Relaxed structures from a DFT study of these cases:
- an O vacancy with added H near the interface of HfO2/SiO2 on Si0.75Ge0.25(001) strained to Si
- an O vacancy near the interface of HfO2/SiO2 on Si0.75Ge0.25(001) strained to Si

They can include metastable forms and reference structures, such as a clean host or a free molecule. Learned potentials proposed many of the starting structures, and made any amorphous part.

A periodic cell (Ge22H5Hf33O129Si100, charge -1), relaxed in HSE06:
289
Lattice="10.8885 0 0 0 10.8885 0 1.0626 -0.3853 38.1647" pbc="T T T"
O 2.814 2.766 0.086
O 8.28 8.143 0.128
Si 4.022 3.856 0.236
Si 9.452 9.267 0.208
Si 1.573 1.744 0.339
Si 1.969 7.064 0.3
Si 4.028 9.395 0.281
Si 7.178 6.987 0.404
Si 7.469 1.8 0.506
Si 9.099 3.567 0.5
Si 0.211 8.136 1.508
Si 8.484 0.048 1.639
Ge 2.795 0.058 1.556
Si 5.642 2.772 1.622
Si 3.039 5.509 1.638
Ge 5.549 8.183 1.622
Ge 8.268 5.393 1.739
Ge 10.921 2.754 1.762
Si 4.256 1.38 2.947
Ge 1.517 4.219 2.992
Si 9.77 6.794 2.966
Si 1.478 9.526 2.976
Ge 6.976 9.618 2.965
Si 6.876 4.098 3.138
Si 4.299 6.811 3.109
Si 9.729 1.296 3.175
Ge 8.353 8.163 4.344
Si 5.572 0.044 4.372
Ge 2.886 2.743 4.354
Si 8.307 2.719 4.422
Si 0.159 5.511 4.433
Si 2.871 8.205 4.366
Si 0.216 -0.04 4.471
Si 5.61 5.481 4.514
Si 6.93 1.377 5.742
Si 1.519 6.864 5.746
Si 1.541 1.378 5.803
Si 4.211 4.117 5.773
Si 9.69 4.103 5.777
Si 6.994 6.84 5.828
Si 9.687 9.529 5.763
Si 4.239 9.557 5.764
Ge 8.306 0.015 7.127
Ge 5.564 2.729 7.127
Ge 2.856 5.49 7.148
Si 2.918 0.052 7.159
Si 11.05 2.742 7.159
Si 8.366 5.481 7.167
Si 5.603 8.206 7.165
Ge 11.01 8.155 7.152
Si 9.679 1.384 8.52
Si 1.495 4.12 8.543
Ge 6.945 4.13 8.527
Si 4.252 6.833 8.536
Ge 1.499 9.583 8.519
Si 4.243 1.39 8.572
Si 9.678 6.809 8.596
Si 6.956 9.552 8.554
Si 10.971 0.009 9.899
Si 5.638 0.054 9.916
Ge 8.303 2.716 9.945
Si 2.9 2.81 9.892
Si 5.573 5.481 9.92
Si 11.058 5.466 9.948
Ge 2.864 8.177 9.932
Si 8.307 8.196 9.928
Si 1.487 1.415 11.105
Si 4.28 9.579 11.216
Si 4.258 4.137 11.348
Si 9.65 4.142 11.267
Si 6.925 6.836 11.255
Si 9.644 9.542 11.348
Si 6.946 1.362 11.397
Si 1.489 6.828 11.365
Ge 2.882 0.108 12.467
Ge 11.003 2.682 12.527
Ge 5.582 8.216 12.65
Ge 8.313 5.531 12.672
Si 2.95 5.562 12.715
Si 10.963 8.15 12.737
Si 8.267 -0.037 12.778
Si 5.616 2.774 12.759
Si 1.574 9.589 13.843
Ge 1.483 4.13 13.874
Si 9.71 1.32 14.03
Si 4.21 1.354 14.013
Si 6.966 4.168 14.137
Si 4.263 6.928 14.185
Si 9.5 6.954 14.204
Ge 6.928 9.466 14.262
Si 2.58 2.527 15.171
Si 10.801 5.293 15.18
Si 0.502 0.197 15.264
Si 8.675 2.99 15.277
Si 3.214 8.785 15.302
Si 4.992 10.443 15.314
Si 6.068 5.983 15.412
O 1.509 1.411 15.705
O 9.77 4.119 15.765
Si 7.697 7.767 15.878
H 0.715 5.852 16.292
O 3.111 3.273 16.517
O 8.182 2.2 16.63
H 5.253 -0.018 16.719
O 11.151 10.282 16.683
H 6.646 8.33 16.841
O 2.429 8.669 16.78
O 5.397 5.568 16.88
O 8.856 7.773 17.125
Si 1.235 9.382 17.632
Si 7.94 2.704 18.139
Si 2.702 3.373 18.068
O 6.589 3.589 18.091
O 1.181 3.948 18.241
Si 5.445 4.717 18.227
O 10.177 5.852 18.267
O 11.174 8.284 18.347
Si 9.804 7.419 18.355
O 9.335 3.399 18.635
O 2.789 1.913 18.745
O 3.943 4.249 18.67
Si 10.615 4.41 18.827
O 1.939 10.288 18.791
O 7.524 1.489 19.106
O 6 5.593 19.478
Si 2.112 0.765 19.636
O 9.059 7.674 19.822
O 0.63 1.314 20.049
O 6.745 10.054 20.135
Si 7.6 0.534 20.389
O 10.809 4.588 20.417
O 9.196 0.25 20.597
O 2.967 0.549 20.993
Si 6.417 5.16 20.973
Si 10.459 1.023 21.203
O 7.86 4.51 21.264
Si 9.235 7.939 21.4
Hf 6.052 8.757 21.42
O 5.308 4.13 21.595
O 6.4 6.618 21.705
O 7.129 1.187 21.786
O 3.282 5.737 21.832
O 10.368 8.923 21.813
Hf 9.75 4.427 21.988
O 10.068 2.373 22.088
O 4.208 8.202 22.065
O 7.879 8.505 22.209
O 2.874 3.128 22.317
Si 3.916 4.342 22.348
O 9.368 6.536 22.268
O 1.605 7.696 22.296
O 11.133 0.261 22.472
Si 3.058 7.167 22.53
O 5.49 10.205 22.719
Hf 3.148 1.016 22.894
O 11.306 4.783 23.324
Hf 0.745 9.217 23.284
O 2.649 9.942 23.433
Hf 7.603 6.594 23.497
Hf 6.614 0.818 23.66
O 4.91 1.884 23.707
O 1.623 1.804 23.888
O 3.87 4.562 24.007
O 6.495 4.966 23.999
Hf 10.473 1.519 24.098
O 8.88 4.833 24.133
O 8.439 1.949 24.175
O 3.377 7.176 24.205
O 5.912 7.565 24.241
Hf 1.872 3.809 24.339
Hf 4.491 9.159 24.269
O 11.499 7.806 24.814
Hf 10.45 6.015 24.886
O 10.672 10.584 24.882
O 8.754 7.417 24.952
O 6.247 10.13 25.046
O 3.737 0.305 25.242
Hf 7.528 3.573 25.183
Hf 5.066 5.88 25.157
O 11.03 3.031 25.418
O 1.397 5.459 25.623
O 6.591 1.649 25.674
Hf 4.555 2.153 25.846
O 2.738 2.985 26.058
O 5.608 3.974 26.108
Hf 2.184 7.293 26.167
O 3.732 8.749 26.175
O 6.721 6.239 26.499
O 3.777 5.998 26.673
O 8.634 9.742 26.677
O 9.813 5.974 26.768
Hf 6.854 -0.265 26.902
Hf 8.323 7.552 26.942
Hf 10.554 10.403 26.939
O 1.48 0.746 27.017
O 1.305 9.095 27.03
O 8.007 3.726 27.08
Hf 3.047 10.444 27.063
O 9.95 1.428 27.203
Hf 0.959 2.684 27.315
O 4.712 0.887 27.509
O 6.52 8.81 27.719
Hf 6.531 4.891 28.062
O 1.966 6.879 28.227
O 9.995 7.91 28.181
O 7.279 1.115 28.338
O 10.407 3.885 28.36
Hf 8.895 2.469 28.539
O 2.256 3.762 28.48
O 4.922 3.671 28.649
Hf 3.401 5.442 28.654
O 8.049 6.144 28.71
Hf 9.98 5.83 28.902
O 5.236 6.381 29.009
O 2.794 9.69 29.034
O 10.643 10.303 29.022
Hf 0.853 8.484 29.132
Hf 5.609 1.857 29.356
O 0.935 1.841 29.517
Hf 5.778 8.319 29.544
O 7.314 3.432 29.569
O 5.419 10.471 29.814
O 3.742 1.488 30.055
O 11.085 6.909 30.268
O 9.283 1.842 30.429
Hf 2.367 2.947 30.36
O 2.901 5.084 30.536
O 7.39 8.199 30.525
Hf 10.905 0.457 30.738
Hf 3.622 10.349 30.682
O 9.555 4.621 30.907
O 0.913 9.332 31.041
O 4.427 8.465 31.056
O 5.864 2.47 31.403
Hf 7.94 3.212 31.556
O 1.957 0.819 31.755
O 1.072 3.659 31.822
Si 10.592 4.468 32.123
Si 7.725 8.381 32.091
O 3.518 3.362 32.217
O 7.079 4.896 32.233
O 9.181 7.813 32.344
Hf 11.171 7.838 32.298
O 9.89 0.068 32.434
O 2.406 7.19 32.415
O 7.481 9.922 32.482
Hf 2.525 5.162 32.615
Si 4.838 2.575 32.669
O 7.824 1.675 32.784
O 11.251 5.784 32.77
O 6.517 7.562 32.901
O 3.223 9.816 32.86
O 4.258 1.095 33.033
Si 8.424 0.219 33.085
Si 2.751 0.45 33.147
O 4.739 5.929 33.092
Hf 4.064 7.929 33.119
O 9.774 3.562 33.227
Si 6.386 5.914 33.239
O 5.429 3.291 34.007
O 11.183 8.696 34.086
O 1.919 0.762 34.456
O 2.449 5.181 34.573
O 8.267 0.043 34.706
O 7.19 5.818 34.652
Si 9.981 3.408 34.89
O 3.426 7.585 34.97
O 11.507 2.86 35.224
O 8.79 2.475 35.411
O 9.626 4.884 35.425
O 9.262 7.436 35.392
O 3.482 2.505 35.478
Si 5.105 2.766 35.535
Si 10.754 8.116 35.521
O 6.191 1.54 35.649
Si 1.951 1.93 35.59
Si 8.485 6.036 35.619
Si 2.444 6.429 35.597
Si 7.801 1.216 35.714
O 11.826 6.961 35.863
O 5.43 3.752 36.789
O 10.802 9.181 36.772
O 1.853 1.235 37.043
O 2.833 5.859 37.068
O 7.857 5.973 37.109
O 8.101 0.765 37.221
H 5.734 9.585 37.235
H 10.643 3.602 37.336
O 3.967 7.924 37.973

A periodic cell (Ge22H5Hf33O129Si100, charge -1), relaxed in HSE06:
289
Lattice="10.8885 0 0 0 10.8885 0 1.0626 -0.3853 38.1647" pbc="T T T"
O 2.824 2.749 0.09
O 8.292 8.127 0.137
Si 4.026 3.845 0.244
Si 9.457 9.258 0.218
Si 1.579 1.732 0.345
Si 1.978 7.054 0.305
Si 4.042 9.381 0.292
Si 7.185 6.976 0.415
Si 7.475 1.79 0.511
Si 9.107 3.553 0.508
Si 0.221 8.124 1.511
Ge 2.802 0.043 1.56
Si 8.488 0.036 1.644
Si 5.649 2.759 1.627
Si 3.043 5.495 1.643
Ge 5.56 8.169 1.638
Ge 8.275 5.379 1.747
Ge 10.928 2.74 1.771
Si 4.268 1.362 2.951
Ge 1.528 4.202 2.999
Si 9.785 6.778 2.968
Si 1.489 9.507 2.982
Ge 6.991 9.603 2.976
Si 6.884 4.08 3.145
Si 4.307 6.791 3.117
Si 9.737 1.278 3.181
Ge 8.375 8.148 4.348
Si 5.583 0.028 4.378
Ge 2.899 2.724 4.358
Si 8.315 2.7 4.428
Si 0.17 5.494 4.438
Si 2.882 8.184 4.373
Si 5.617 5.459 4.52
Si 0.224 10.827 4.476
Si 1.554 1.353 5.8
Si 6.942 1.356 5.753
Si 4.222 4.092 5.786
Si 9.701 4.083 5.777
Si 1.533 6.841 5.755
Si 7.013 6.819 5.818
Si 4.254 9.535 5.767
Si 9.704 9.509 5.78
Ge 8.316 -0.006 7.141
Ge 5.573 2.702 7.143
Si 2.931 0.029 7.157
Si 11.061 2.715 7.151
Ge 2.866 5.465 7.16
Si 8.375 5.461 7.163
Ge 11.033 8.135 7.168
Si 5.63 8.182 7.155
Si 9.7 1.364 8.523
Si 1.5 4.082 8.543
Ge 6.963 4.109 8.529
Si 4.29 6.806 8.525
Ge 1.532 9.56 8.534
Si 4.25 1.353 8.584
Si 9.683 6.787 8.592
Si 6.966 9.523 8.563
Si 5.64 0.012 9.934
Si 10.994 -0.01 9.899
Ge 8.322 2.7 9.945
Si 2.901 2.769 9.899
Si 11.051 5.426 9.933
Si 5.591 5.453 9.927
Ge 2.941 8.164 9.926
Si 8.324 8.174 9.936
Si 1.499 1.378 11.134
Si 4.268 4.095 11.34
Si 9.654 4.121 11.291
Si 1.538 6.787 11.275
Si 6.935 6.817 11.264
Si 4.319 9.545 11.29
Si 9.665 9.534 11.343
Si 6.965 1.33 11.378
Ge 2.875 0.059 12.52
Ge 10.986 2.638 12.541
Si 11.074 8.131 12.627
Si 5.61 2.709 12.743
Si 2.925 5.512 12.672
Ge 8.297 5.51 12.7
Ge 5.649 8.177 12.735
Si 8.274 -0.049 12.779
Ge 1.497 4.07 13.862
Si 1.55 9.548 13.901
Si 4.229 1.3 14.046
Si 9.713 1.28 14.06
Si 6.936 4.098 14.121
Si 4.184 6.884 14.145
Si 9.667 6.947 14.08
Ge 7.049 9.429 14.355
Si 2.547 2.447 15.187
Si 10.834 5.252 15.17
Si 8.668 2.968 15.275
Si 3.236 8.754 15.322
Si 5.047 10.38 15.336
Si 11.287 0.069 15.354
Si 5.816 5.769 15.387
O 1.455 1.339 15.633
H 6.904 6.757 15.62
Si 9.13 8.759 15.558
O 9.746 4.127 15.739
H 0.728 5.808 16.296
O 3.021 3.227 16.541
O 8.155 2.214 16.641
H 5.242 -0.075 16.752
O 2.531 8.646 16.84
O 5.199 5.447 16.881
O 11.328 10.362 16.908
O 8.985 8.094 17.133
Si 1.383 9.361 17.751
Si 7.879 2.721 18.141
Si 2.599 3.346 18.086
O 6.484 3.538 18.091
O 1.086 3.955 18.241
O 10.09 5.925 18.194
Si 5.33 4.651 18.258
Si 9.863 7.523 18.356
O 11.316 8.238 18.433
O 9.24 3.483 18.631
O 3.836 4.202 18.73
O 2.701 1.886 18.754
Si 10.527 4.487 18.794
O 2.111 10.193 18.948
O 7.515 1.501 19.12
O 5.93 5.56 19.466
Si 2.128 0.732 19.702
O 9.072 7.75 19.801
O 0.608 1.209 20.06
O 6.692 10.082 20.142
Si 7.561 0.554 20.406
O 10.733 4.689 20.381
O 9.148 0.248 20.633
Si 6.376 5.175 20.969
O 2.985 0.617 21.065
Si 10.426 1.011 21.219
O 7.821 4.535 21.272
Si 9.219 7.974 21.389
Hf 6.016 8.79 21.439
O 5.277 4.15 21.616
O 6.366 6.646 21.678
O 7.086 1.215 21.797
O 3.26 5.766 21.847
O 10.351 8.946 21.829
Hf 9.723 4.451 21.977
O 10.061 2.397 22.063
O 4.174 8.235 22.078
O 9.337 6.561 22.243
O 7.856 8.531 22.195
O 1.573 7.714 22.323
O 2.844 3.163 22.367
Si 3.891 4.374 22.374
O 11.082 0.277 22.511
Si 3.03 7.195 22.546
O 5.457 10.242 22.74
Hf 3.143 1.045 22.967
O 11.279 4.801 23.321
Hf 0.717 9.24 23.309
Hf 7.584 6.618 23.478
O 2.618 9.961 23.463
Hf 6.592 0.85 23.679
O 4.906 1.939 23.744
O 1.589 1.826 23.912
O 3.849 4.606 24.029
O 6.474 5 24.003
Hf 10.446 1.546 24.11
O 8.858 4.86 24.121
O 8.415 1.986 24.168
O 3.357 7.209 24.22
O 5.894 7.596 24.228
Hf 1.848 3.835 24.348
Hf 4.468 9.183 24.28
O 11.468 7.83 24.835
Hf 10.428 6.033 24.889
O 8.727 7.432 24.946
O 10.643 10.615 24.904
O 6.226 10.157 25.061
O 3.718 0.346 25.242
Hf 7.51 3.606 25.185
Hf 5.052 5.917 25.165
O 11.004 3.067 25.432
O 1.378 5.488 25.626
O 6.585 1.675 25.697
Hf 4.548 2.191 25.878
O 2.722 3.008 26.066
O 5.596 4.008 26.113
Hf 2.164 7.318 26.176
O 3.716 8.778 26.187
O 6.702 6.268 26.508
O 3.759 6.025 26.68
O 8.616 9.76 26.687
O 9.789 5.994 26.769
Hf 6.835 -0.244 26.917
Hf 8.306 7.574 26.942
O 1.462 0.769 27.025
O 1.289 9.119 27.04
Hf 10.534 10.424 26.953
O 7.993 3.75 27.084
Hf 3.029 10.47 27.072
O 9.934 1.45 27.215
Hf 0.941 2.706 27.322
O 4.702 0.897 27.519
O 6.504 8.827 27.729
Hf 6.515 4.911 28.067
O 1.949 6.899 28.235
O 9.982 7.929 28.184
O 7.267 1.134 28.353
O 10.392 3.909 28.368
Hf 8.878 2.494 28.548
O 2.242 3.781 28.486
O 4.91 3.677 28.642
Hf 3.382 5.463 28.658
O 8.032 6.166 28.715
Hf 9.962 5.853 28.907
O 5.22 6.393 29.016
O 2.779 9.713 29.04
O 10.626 10.321 29.035
Hf 0.837 8.504 29.141
Hf 5.598 1.874 29.37
O 0.922 1.861 29.525
O 7.299 3.455 29.578
Hf 5.766 8.332 29.553
O 5.408 10.485 29.824
O 3.73 1.504 30.061
O 11.068 6.929 30.275
O 9.271 1.864 30.436
Hf 2.356 2.964 30.365
O 2.894 5.099 30.541
O 7.377 8.208 30.535
Hf 10.894 0.477 30.747
Hf 3.611 10.363 30.69
O 9.542 4.639 30.917
O 0.903 9.348 31.049
O 4.413 8.478 31.061
O 5.852 2.487 31.411
Hf 7.93 3.23 31.566
O 1.946 0.834 31.763
O 1.062 3.676 31.826
Si 10.581 4.483 32.132
Si 7.713 8.395 32.1
O 3.507 3.377 32.224
O 7.069 4.912 32.242
Hf 11.16 7.854 32.307
O 9.879 0.084 32.439
O 2.395 7.204 32.422
O 9.171 7.831 32.354
O 7.467 9.938 32.482
Hf 2.514 5.177 32.62
Si 4.826 2.589 32.678
O 7.813 1.69 32.791
O 11.24 5.8 32.777
O 6.507 7.578 32.914
O 3.213 9.829 32.865
O 4.248 1.107 33.037
Si 8.411 0.233 33.089
O 4.73 5.943 33.1
Hf 4.053 7.942 33.127
Si 2.74 0.463 33.154
O 9.768 3.572 33.235
Si 6.377 5.929 33.251
O 5.421 3.3 34.016
O 11.175 8.704 34.097
O 1.91 0.77 34.463
O 2.441 5.188 34.577
O 8.258 0.05 34.709
O 7.181 5.829 34.662
Si 9.975 3.414 34.898
O 3.416 7.593 34.977
O 11.502 2.866 35.232
O 8.785 2.479 35.418
O 9.619 4.889 35.433
O 9.255 7.441 35.401
O 3.476 2.511 35.486
Si 5.1 2.77 35.543
Si 10.747 8.119 35.531
Si 1.945 1.936 35.6
Si 8.478 6.042 35.629
Si 2.438 6.433 35.604
Si 7.796 1.22 35.721
O 6.186 1.545 35.655
O 11.819 6.963 35.87
O 5.429 3.753 36.798
O 10.8 9.181 36.783
O 1.852 1.235 37.05
O 2.83 5.856 37.07
O 7.853 5.972 37.119
O 8.101 0.762 37.224
H 5.753 9.57 37.248
H 10.65 3.591 37.344
O 3.986 7.906 37.977

A periodic cell (Ge22H5Hf33O129Si100, net moment 1 μB), relaxed in HSE06:
289
Lattice="10.8885 0 0 0 10.8885 0 1.0626 -0.3853 38.1647" pbc="T T T"
O 2.827 2.748 0.104
Si 4.03 3.842 0.24
O 8.294 8.125 0.153
Si 9.461 9.255 0.217
Si 1.581 1.73 0.34
Si 1.98 7.05 0.3
Si 4.046 9.379 0.289
Si 7.188 6.972 0.413
Si 7.479 1.786 0.505
Si 9.112 3.55 0.506
Si 0.225 8.12 1.51
Ge 2.806 0.041 1.557
Si 8.492 0.034 1.643
Si 5.654 2.755 1.623
Si 3.046 5.492 1.64
Ge 5.562 8.165 1.636
Ge 8.278 5.374 1.746
Ge 10.931 2.735 1.771
Si 4.272 1.359 2.948
Ge 1.531 4.199 2.996
Si 9.788 6.773 2.966
Si 1.494 9.505 2.978
Ge 6.993 9.6 2.972
Si 6.888 4.073 3.142
Si 4.308 6.788 3.113
Si 9.741 1.274 3.18
Ge 8.375 8.141 4.344
Si 5.587 0.023 4.377
Ge 2.903 2.721 4.355
Si 8.32 2.695 4.426
Si 0.174 5.489 4.436
Si 2.885 8.182 4.37
Si 5.618 5.452 4.512
Si 0.231 10.823 4.472
Si 1.559 1.351 5.798
Si 6.948 1.35 5.751
Si 4.226 4.088 5.783
Si 9.705 4.078 5.776
Si 1.537 6.837 5.752
Si 7.009 6.81 5.812
Si 4.257 9.53 5.766
Si 9.71 9.502 5.771
Ge 8.327 -0.015 7.133
Ge 5.579 2.697 7.138
Si 2.936 0.026 7.155
Si 11.068 2.713 7.15
Ge 2.873 5.464 7.157
Si 8.372 5.453 7.157
Ge 11.035 8.128 7.164
Si 5.628 8.172 7.154
Si 9.708 1.355 8.518
Si 1.507 4.085 8.539
Ge 6.967 4.1 8.531
Si 4.289 6.801 8.534
Si 6.976 9.51 8.549
Ge 1.536 9.553 8.528
Si 4.259 1.35 8.579
Si 9.678 6.779 8.583
Si 5.656 -0.002 9.914
Si 11.004 -0.014 9.899
Ge 8.324 2.678 9.941
Si 2.915 2.776 9.888
Si 5.597 5.446 9.93
Si 11.043 5.425 9.923
Ge 2.928 8.158 9.934
Si 8.325 8.165 9.933
Si 1.52 1.379 11.118
Si 4.274 4.094 11.343
Si 9.661 4.1 11.278
Si 1.506 6.789 11.28
Si 6.946 6.807 11.271
Si 4.339 9.538 11.272
Si 9.662 9.529 11.338
Si 6.965 1.307 11.375
Ge 2.932 0.093 12.491
Ge 11.019 2.638 12.53
Si 5.631 2.698 12.733
Si 2.91 5.52 12.65
Ge 8.292 5.471 12.693
Ge 5.637 8.147 12.738
Si 11.07 8.168 12.654
Si 8.302 -0.05 12.79
Ge 1.531 4.055 13.86
Si 1.617 9.581 13.858
Si 4.267 1.309 14.06
Si 9.734 1.3 14.056
Si 6.946 4.065 14.133
Si 4.149 6.876 14.145
Si 9.717 6.852 14.061
Ge 7.004 9.466 14.328
Si 2.629 2.498 15.21
Si 10.885 5.203 15.199
Si 0.532 0.174 15.284
Si 8.681 2.957 15.31
Si 5.682 5.638 15.312
Si 3.233 8.752 15.332
Si 5.037 10.386 15.372
O 1.551 1.377 15.716
Si 8.307 7.865 15.659
O 9.768 4.109 15.76
H 7.203 6.803 15.799
H 0.758 5.8 16.316
O 3.062 3.303 16.553
O 8.17 2.194 16.662
O 11.19 10.248 16.697
H 5.27 -0.077 16.782
O 2.47 8.655 16.813
O 5.27 5.529 16.894
O 8.93 8.105 17.171
Si 1.292 9.391 17.673
O 6.492 3.562 18.048
Si 2.615 3.417 18.101
Si 7.878 2.732 18.157
O 1.094 4.012 18.23
O 10.077 5.943 18.185
Si 5.365 4.695 18.266
Si 9.829 7.527 18.397
O 11.252 8.291 18.414
O 9.244 3.5 18.621
O 3.856 4.28 18.723
O 2.709 1.961 18.768
Si 10.526 4.508 18.81
O 1.996 10.318 18.797
O 7.486 1.528 19.136
O 5.983 5.586 19.465
Si 2.089 0.791 19.672
O 9.043 7.755 19.822
O 0.581 1.283 20.046
O 6.69 10.088 20.141
Si 7.554 0.561 20.415
O 10.73 4.718 20.385
O 9.148 0.27 20.609
O 2.945 0.591 21.021
Si 6.397 5.195 20.982
Si 10.414 1.04 21.218
O 7.834 4.537 21.265
Si 9.209 7.994 21.416
Hf 6.012 8.807 21.462
O 5.281 4.173 21.598
O 6.389 6.666 21.682
O 7.09 1.216 21.806
O 3.253 5.772 21.836
O 10.36 8.96 21.807
Hf 9.725 4.468 21.999
O 4.17 8.235 22.045
O 10.049 2.418 22.067
O 7.858 8.563 22.221
O 2.86 3.158 22.333
O 9.331 6.579 22.255
O 1.571 7.724 22.314
Si 3.891 4.382 22.36
O 11.076 0.291 22.494
Si 3.029 7.202 22.537
O 5.429 10.264 22.743
Hf 3.146 1.047 22.933
O 11.287 4.813 23.32
Hf 0.718 9.249 23.304
O 2.615 9.971 23.447
Hf 7.583 6.639 23.504
Hf 6.591 0.853 23.692
O 4.899 1.938 23.739
O 1.601 1.829 23.891
O 3.847 4.61 24.014
O 6.477 5.011 23.994
Hf 10.45 1.551 24.113
O 8.863 4.869 24.12
O 8.418 1.988 24.172
O 3.358 7.221 24.21
O 5.888 7.611 24.224
Hf 1.854 3.838 24.346
Hf 4.456 9.202 24.297
O 11.474 7.835 24.828
Hf 10.432 6.04 24.898
O 10.652 10.618 24.896
O 8.737 7.445 24.957
O 6.233 10.158 25.059
O 3.725 0.332 25.241
Hf 7.507 3.611 25.184
Hf 5.048 5.92 25.16
O 11.014 3.067 25.424
O 1.383 5.489 25.625
O 6.582 1.68 25.693
Hf 4.544 2.189 25.874
O 2.723 3.012 26.06
O 5.591 4.009 26.099
Hf 2.165 7.32 26.178
O 3.717 8.777 26.195
O 6.706 6.266 26.496
O 3.761 6.028 26.675
O 8.619 9.767 26.689
O 9.796 5.997 26.774
Hf 6.837 -0.246 26.922
O 1.467 0.774 27.021
Hf 8.308 7.579 26.954
O 1.288 9.121 27.04
Hf 10.537 10.43 26.953
O 7.992 3.752 27.08
Hf 3.029 10.471 27.082
O 9.937 1.457 27.208
Hf 0.943 2.71 27.325
O 4.701 0.9 27.517
O 6.513 8.822 27.728
Hf 6.516 4.915 28.064
O 1.951 6.901 28.234
O 9.979 7.929 28.192
O 7.268 1.137 28.349
O 10.393 3.91 28.367
Hf 8.88 2.495 28.547
O 2.246 3.781 28.485
O 4.913 3.679 28.634
Hf 3.384 5.464 28.658
O 8.03 6.169 28.712
Hf 9.962 5.853 28.914
O 5.222 6.394 29.011
O 2.776 9.716 29.043
O 10.628 10.325 29.031
Hf 0.836 8.506 29.143
Hf 5.6 1.879 29.366
O 0.924 1.863 29.521
O 7.301 3.458 29.575
Hf 5.771 8.331 29.555
O 5.411 10.481 29.814
O 3.735 1.505 30.061
O 11.073 6.928 30.277
O 9.272 1.865 30.434
Hf 2.358 2.964 30.365
O 2.898 5.098 30.54
O 7.381 8.205 30.537
Hf 10.895 0.478 30.746
Hf 3.618 10.364 30.69
O 9.543 4.641 30.917
O 0.897 9.35 31.049
O 4.418 8.478 31.062
O 5.855 2.488 31.409
Hf 7.93 3.231 31.565
O 1.948 0.836 31.761
O 1.064 3.678 31.824
Si 10.584 4.485 32.131
Si 7.715 8.396 32.103
O 3.509 3.377 32.224
O 7.072 4.913 32.245
Hf 11.161 7.854 32.307
O 9.881 0.087 32.438
O 2.398 7.205 32.422
O 9.172 7.832 32.36
O 7.468 9.94 32.481
Hf 2.517 5.178 32.618
Si 4.829 2.589 32.675
O 7.815 1.693 32.794
O 11.242 5.8 32.779
O 6.508 7.579 32.917
O 3.214 9.83 32.863
O 4.25 1.108 33.036
Si 8.412 0.235 33.086
O 4.731 5.943 33.102
Hf 4.056 7.943 33.127
Si 2.742 0.463 33.151
O 9.771 3.572 33.235
Si 6.378 5.93 33.251
O 5.423 3.299 34.016
O 11.181 8.702 34.101
O 1.914 0.771 34.463
O 2.441 5.186 34.577
O 8.262 0.048 34.708
O 7.183 5.829 34.664
Si 9.979 3.413 34.895
O 3.419 7.592 34.98
O 11.504 2.867 35.237
O 8.791 2.478 35.423
O 9.622 4.887 35.437
O 9.259 7.44 35.41
O 3.48 2.51 35.494
Si 5.104 2.769 35.54
Si 10.752 8.116 35.532
Si 1.948 1.936 35.598
Si 8.481 6.039 35.627
Si 2.44 6.432 35.601
Si 7.8 1.219 35.717
O 6.19 1.545 35.66
O 11.824 6.963 35.881
O 5.431 3.75 36.8
O 10.802 9.179 36.788
O 1.854 1.235 37.051
O 2.836 5.853 37.069
O 7.858 5.968 37.121
O 8.104 0.757 37.223
H 5.76 9.568 37.248
H 10.664 3.596 37.349
O 3.988 7.906 37.985
